Relaxed surfaces of Dy2Hg3 (R-3m)

Miller indices refer to the conventional cell with roughly a = 5.0 Å, c = 16.6 Å. A slab's termination, or an adsorbate's site, needn't be the most stable one. Unless it was free, the lattice is the bulk crystal's, which may come from another functional.

A (01-18) slab (12 Dy and 18 Hg atoms), relaxed in r2SCAN with the first 12 atoms held:
30
Lattice="4.8635 0 0 0 12.742 0 0 0 27.0281" pbc="T T F"
Hg 2.432 5.256 11.402
Hg 0 6.981 11.648
Dy 2.432 8.793 12.058
Hg 0 10.633 12.52
Dy 2.432 12.473 12.981
Hg 0 1.543 13.391
Hg 2.432 3.268 13.637
Dy 0 5.08 14.047
Hg 2.432 6.92 14.509
Dy 0 8.76 14.97
Hg 2.432 10.573 15.38
Hg 0 12.297 15.626
Hg 0 2.048 8.173
Dy 2.432 3.791 8.154
Hg 0 5.57 8.441
Dy 2.432 7.275 9.061
Hg 2.432 10.671 9.533
Hg 0 9.127 9.614
Dy 0 12.363 10.047
Hg 2.432 1.418 10.13
Dy 0 3.385 10.96
Dy 2.432 1.426 16.068
Hg 0 3.393 16.898
Dy 2.432 5.19 16.981
Hg 2.432 8.427 17.414
Hg 0 6.882 17.495
Dy 0 10.278 17.967
Hg 2.432 11.983 18.587
Dy 0 1.02 18.874
Hg 2.432 2.764 18.856

A (0001) slab (6 Dy and 9 Hg atoms), relaxed in r2SCAN:
15
Lattice="4.8635 0 0 -2.4318 4.212 0 0 0 32.3603" pbc="T T F"
Hg 0 0 7.825
Dy 2.432 1.404 8.937
Hg 0 2.808 9.986
Dy 0 0 11.393
Hg 2.432 1.404 12.661
Hg 0 2.808 13.606
Dy 0 0 14.911
Hg 2.432 1.404 16.18
Dy 0 2.808 17.45
Hg 0 0 18.755
Hg 2.432 1.404 19.699
Dy 0 2.808 20.968
Hg 0 0 22.374
Dy 2.432 1.404 23.423
Hg 0 2.808 24.535
